Relaxed structures: amorphous Ti89Ge11 oxide

A learned potential made each cell by melting and quenching, and DFT then relaxed it at 0 K.

A cell of the glass, with its volume free (Ge4O68Ti30), relaxed in r2SCAN+rVV10:
102
Lattice="10.7161 0 0 0 10.7161 0 0 0 10.7161" pbc="T T T"
O 2.417 7.859 0.082
O 10.144 7.188 0.158
O 5.328 7.691 0.208
O 3.636 10.482 0.161
Ti 4.357 1.413 0.327
O 6.555 10.072 0.442
O 2.844 2.511 0.455
O 10.637 2.027 0.554
Ti 10.058 0.247 0.833
O 0.966 10.017 0.832
Ti 2.933 4.433 0.943
O 7.493 3.3 0.974
O 1.142 5.079 1.339
O 9.197 9.337 1.481
O 5.479 1.546 1.755
Ti 9.543 7.495 1.829
O 3.521 6.337 1.882
O 8.358 0.891 1.968
Ti 2.412 7.757 2.046
Ti 7.496 9.851 1.964
O 9.073 5.65 2.089
O 6.146 5.565 2.219
Ti 5.401 7.209 2.152
O 7.306 7.915 2.193
Ti 7.068 2.175 2.321
O 3.947 8.764 2.296
O 3.789 3.859 2.418
O 0.51 7.531 2.539
O 0.649 2.736 3.085
Ti 0.38 4.533 3.077
Ge 7.665 5.234 3.075
O 7.577 3.558 3.578
O 0.245 10.511 3.581
O 6.919 9.927 3.748
O 5.456 7.827 3.939
O 2.211 8.323 3.927
O 9.268 8.256 3.941
O 3.403 0.075 4.016
O 1.807 4.992 4.026
Ge 3.45 4.303 4.08
Ge 0.377 1.411 4.233
Ti 3.916 9.006 4.249
O 6.637 1.521 4.336
Ti 7.442 8.062 4.345
O 9.796 4.884 4.354
Ti 0.363 8.741 4.37
O 7.543 6.247 4.492
O 4.467 5.502 4.805
O 9.58 1.947 4.887
O 3.641 2.795 4.881
Ti 7.96 2.485 5.296
Ti 6.531 0.043 5.506
Ti 3.535 1.093 5.495
O 1.5 1.514 5.585
O 0.265 7.015 5.758
O 4.873 9.943 5.786
Ge 9.943 5.602 5.941
O 3.576 7.914 5.998
O 7.455 8.955 5.984
O 0.805 9.317 6.01
O 7.796 3.862 6.421
O 7.76 0.968 6.524
Ti 4.324 6.187 6.515
O 5.157 1.535 6.59
O 0.099 4.344 6.739
O 6.142 6.726 6.85
O 2.731 5.307 6.878
O 2.87 0.122 7.046
O 8.649 6.244 6.991
O 5.193 4.414 7.313
O 10.271 0.443 7.397
Ti 6.944 5.15 7.406
Ti 0.62 8.013 7.38
Ti 3.666 9.166 7.397
Ti 1.184 1.14 7.482
Ti 7.986 8.025 7.609
O 2.848 2.776 7.721
Ti 4.634 2.716 7.844
Ti 1.535 4.415 7.828
O 9.742 8.459 7.974
Ti 8.679 0.543 8.304
O 0.492 2.628 8.389
O 4.006 7.147 8.364
O 1.986 8.912 8.413
O 7.466 9.838 8.417
O 0.789 6.271 8.507
O 4.861 9.565 8.68
O 8.185 2.134 8.994
O 7.232 7.533 9.15
O 7.085 4.766 9.169
O 1.668 0.71 9.343
O 5.083 2.047 9.525
Ti 6.268 9.025 9.698
O 1.681 4.298 9.812
O 9.483 0.004 9.943
Ti 8.136 3.613 10.023
O 9.718 4.522 10.013
Ti 1.189 2.405 10.094
Ti 3.916 6.867 10.091
Ti 0.277 5.716 10.228
Ti 2.119 9.772 10.214
O 4.052 5.087 10.387

A cell of the glass, with its volume free (Ge4O66Ti29), relaxed in r2SCAN+rVV10:
99
Lattice="10.3941 0 0 0 10.3941 0 0 0 10.3941" pbc="T T T"
Ti 9.095 9.17 0.182
O 0.611 9.03 0.312
O 1.33 6.375 0.425
Ti 7.641 6.587 0.475
O 5.21 3.898 0.644
O 10.078 3.034 0.742
Ti 7.1 0.748 0.975
O 5.158 9.408 1.006
O 8.971 0.44 1.181
O 1.18 0.9 1.335
Ti 4.714 7.534 1.286
O 8.831 7.909 1.491
O 2.699 8.296 1.532
O 8.786 5.508 1.61
O 3.794 6.033 1.83
Ti 2.057 6.537 2.038
O 6.51 7.163 2.099
Ti 9.97 1.885 2.176
Ge 5.044 3.184 2.196
Ti 1.362 9.509 2.187
O 3.46 2.475 2.326
O 6.047 1.719 2.382
Ti 9.557 6.564 2.817
O 0.707 7.808 2.843
O 7.105 9.981 2.769
O 8.467 2.636 2.939
O 0.951 5.405 3.17
O 4.629 8.365 3.241
O 10.36 10.193 3.325
O 2.647 10.381 3.284
O 0.793 2.405 3.451
O 5.745 4.24 3.465
Ti 6.468 8.341 3.521
Ti 2.502 1.966 3.774
Ti 6.517 0.823 4.13
O 8.76 5.582 4.228
O 8.611 7.993 4.191
Ti 8.015 3.769 4.342
Ti 3.989 9.71 4.416
O 3.017 3.614 4.515
O 4.481 1.244 4.618
O 3.424 6.112 4.591
Ti 1.922 5.081 4.736
Ge 9.541 9.464 4.694
O 6.217 6.889 4.849
Ti 5.067 5.257 4.884
O 5.9 9.661 4.932
O 8.347 0.333 5.014
O 6.939 2.311 5.204
O 9.261 3.208 5.443
O 2.904 9.042 5.586
Ti 7.901 6.629 5.66
O 7.046 4.815 5.803
O 1.012 6.514 5.823
O 2.284 1.678 5.905
O 0.179 9.152 6.111
O 4.712 4.142 6.225
Ti 8.485 1.758 6.324
Ti 4.086 2.391 6.282
O 1.212 4.182 6.298
O 7.934 8.234 6.646
Ti 1.989 7.867 6.679
O 10.242 1.259 6.761
O 8.9 5.757 7.105
O 3.555 7.148 7.177
Ti 1.381 2.591 7.277
O 5.112 1.413 7.353
Ti 0.27 5.463 7.407
O 7.504 0.537 7.589
O 6.279 6.32 7.664
Ge 0.339 10.198 7.711
O 8.084 2.969 7.824
Ti 7.14 4.756 7.793
O 3.062 2.931 7.894
Ti 7.497 9.061 8.144
O 1.73 9.16 8.118
O 1.073 6.818 8.349
O 5.63 8.857 8.365
O 5.795 3.653 8.524
O 0.121 3.89 8.469
Ti 4.758 6.941 8.526
Ti 6.505 1.875 8.554
O 9.404 9.639 8.685
O 0.948 1.305 8.82
O 3.767 5.451 9.12
O 8.228 7.676 9.495
Ti 4.079 3.801 9.552
O 8.023 4.971 9.581
Ti 9.073 3.442 9.698
Ti 1.791 7.882 9.834
O 3.687 8.003 9.784
Ti 4.737 9.878 9.775
O 3.09 0.179 9.932
O 5.53 1.207 9.998
O 7.296 9.818 10.141
O 7.738 2.176 10.173
Ge 1.975 1.454 10.275
O 5.816 6.755 10.284
O 2.595 3.063 10.366

A cell of the glass, with its volume free (Ge4O68Ti30), relaxed in r2SCAN+rVV10:
102
Lattice="10.6143 0 0 0 10.6143 0 0 0 10.6143" pbc="T T T"
O 0.974 1.458 0.06
O 7.516 8.653 0.105
O 5.387 10.52 0.19
Ti 9.208 7.994 0.276
O 7.877 0.663 0.479
O 5.932 3.665 0.55
Ti 7.682 3.067 0.749
O 4.244 7.995 0.687
Ti 4.197 3.983 0.866
O 8.357 4.78 0.92
O 1.841 6.55 1.007
Ti 1.035 10.299 0.953
Ti 0.489 2.816 1.201
O 2.173 3.845 1.245
Ti 4.177 0.883 1.292
O 9.358 2.418 1.549
O 9.081 7.328 1.944
O 3.93 5.412 1.993
O 1.879 9.054 1.968
O 2.531 0.999 2.098
Ti 3.029 7.734 2.071
O 10.237 0.03 2.177
Ti 8.426 0.692 2.275
O 7.071 2.122 2.47
O 4.395 2.635 2.515
O 0.27 5.062 2.471
Ti 9.185 5.423 2.526
Ti 2.186 5.099 2.832
O 5.061 0.125 2.863
O 7.599 9.825 3.146
O 0.714 2.492 3.183
O 6.352 4.749 3.242
Ge 5.916 3.042 3.422
O 2.203 6.808 3.587
O 4.019 8.496 3.612
Ti 2.588 2.036 3.716
O 8.92 3.97 3.74
O 6.478 7.617 3.741
Ti 8.463 8.213 3.907
O 2.629 3.863 4.016
O 10.208 8.718 3.992
Ti 5.595 9.523 3.993
O 9.225 1.158 4.185
O 8.75 6.35 4.174
Ti 10.596 10.439 4.212
O 1.712 0.343 4.328
Ge 5.937 6.055 4.366
Ti 10.061 2.806 4.571
O 4.278 5.891 4.832
O 5.868 2.615 5.077
Ti 3.288 7.427 5.1
O 3.413 1.665 5.389
O 0.12 4.569 5.442
Ti 8.978 5.148 5.625
O 8.165 8.678 5.666
O 5.429 10.454 5.666
O 6.861 5.565 5.83
O 0.846 2.266 5.965
O 8.574 3.293 6.076
O 4.904 7.971 6.077
O 2.825 9.457 6.096
O 0.056 10.435 6.108
Ti 2.114 0.505 6.281
O 1.915 7.098 6.269
Ti 5.128 1.791 6.539
O 9.278 6.436 6.812
O 2.542 4.702 6.886
Ti 0.977 3.79 6.999
Ti 4.557 9.411 7.041
Ti 8.671 8.095 7.303
O 6.723 1.521 7.541
O 4.788 3.219 7.631
Ge 6.519 5.91 7.556
O 3.739 0.748 7.68
Ti 8.101 2.655 7.732
O 10.549 8.528 7.844
O 9.496 1.523 7.933
O 4.84 5.976 7.945
Ti 1.619 7.781 7.866
Ti 10.233 10.521 7.878
O 7.148 7.44 8.04
O 10.12 4.229 8.071
Ge 3.806 4.566 8.062
O 1.394 0.28 8.2
O 7.502 4.661 8.292
O 1.954 2.91 8.532
O 3.227 8.565 8.501
O 8.467 9.767 8.474
O 5.62 9.474 8.63
O 1.428 6.304 8.894
Ti 2.596 1.445 9.241
Ti 9.153 4.785 9.493
O 8.326 2.97 9.692
O 9.302 6.611 9.749
O 3.474 4.777 9.826
Ti 7.115 10.107 9.802
Ti 4.23 9.186 9.986
Ti 1.678 5.313 10.392
O 3.809 2.18 10.548
O 0.116 4.228 10.538
O 2.9 10.401 10.544
O 10.589 9.23 10.552

A cell of the glass, with its volume free (Ge4O66Ti29), relaxed in r2SCAN+rVV10:
99
Lattice="10.3852 0 0 0 10.3852 0 0 0 10.3852" pbc="T T T"
O 1.235 2.008 0.027
O 5.927 2.219 0.116
Ti 9.055 4.643 0.069
O 8.013 10.372 0.226
Ti 5.129 4.02 0.257
O 5.164 5.992 0.493
Ti 6.794 7.132 0.463
O 8.27 3.035 0.623
O 3.632 3.376 0.802
O 10.14 6.143 0.788
O 2.42 7.005 0.813
Ge 9.403 9.846 1.117
Ti 1.832 3.329 1.216
O 4.951 0.106 1.371
O 10.298 3.922 1.777
O 6.85 8.309 1.828
O 2.16 10.313 1.818
O 9.972 0.947 1.907
O 7.425 5.934 1.939
O 4.174 7.973 1.962
Ti 5.76 1.737 2.05
O 5.865 3.704 2.098
O 2.261 4.985 2.35
O 9.395 8.588 2.284
Ge 3.721 9.637 2.33
Ti 8.831 2.556 2.448
O 7.405 1.381 2.63
O 2.007 2.346 2.683
Ti 0.419 5.595 2.736
Ti 3.247 6.495 2.753
O 1.451 7.251 3.036
Ti 7.978 7.737 3.125
Ti 0.934 0.968 3.182
Ti 6.666 4.913 3.265
O 4.63 1.677 3.465
O 9.334 6.361 3.469
O 8.125 3.758 3.599
O 4.977 5.865 3.568
O 10.028 2.129 3.997
O 3.358 9.274 4.048
O 0.764 9.952 4.288
O 0.563 4.934 4.543
O 7.734 8.947 4.469
Ti 1.545 8.359 4.583
O 7.26 6.241 4.678
O 2.967 6.483 4.737
O 2.934 3.508 4.906
Ti 4.329 2.387 5.118
O 5.791 3.749 5.259
Ti 9.173 5.847 5.346
O 5.511 0.128 5.434
Ge 2.173 5.005 5.404
O 0.145 7.452 5.404
Ti 5.148 6.245 5.491
Ti 9.159 2.539 5.591
Ti 7.155 9.931 5.833
O 3.089 0.949 5.862
O 4.975 7.939 5.852
Ti 3.965 9.568 5.946
O 8.063 1.121 5.956
O 8.748 4.282 6.057
O 2.129 8.659 6.373
O 4.082 5.119 6.592
O 0.113 2.34 6.715
O 4.736 2.376 7.047
O 1.582 5.398 7.003
O 6.39 5.863 7.131
O 9.122 6.65 7.137
Ti 5.778 3.938 7.185
Ti 0.459 8.017 7.208
O 7.293 8.729 7.342
O 9.76 9.365 7.556
Ti 3.164 1.434 7.721
O 4.276 9.98 7.747
O 2.279 3.017 8.013
Ti 7.608 6.921 8.015
O 7.154 3.188 8.193
Ti 2.931 4.875 8.225
O 1.516 0.598 8.343
Ti 0.392 2.262 8.519
O 6.666 0.416 8.685
O 9.19 1.277 8.828
O 4.714 4.225 8.834
O 3.413 6.618 8.754
O 0.789 7.369 8.841
Ti 8.336 9.709 8.753
O 9.918 3.919 9.126
Ti 7.513 1.975 9.452
Ti 4.924 10.224 9.475
O 3.712 1.2 9.556
O 8.162 8.025 9.589
O 7.663 5.677 9.663
O 5.624 8.317 9.821
O 1.861 4.776 9.857
O 3.247 9.225 10.007
Ti 1.874 0.145 10.158
Ge 1.18 6.372 10.168
Ti 3.969 7.444 10.202
O 0.297 9.605 10.318
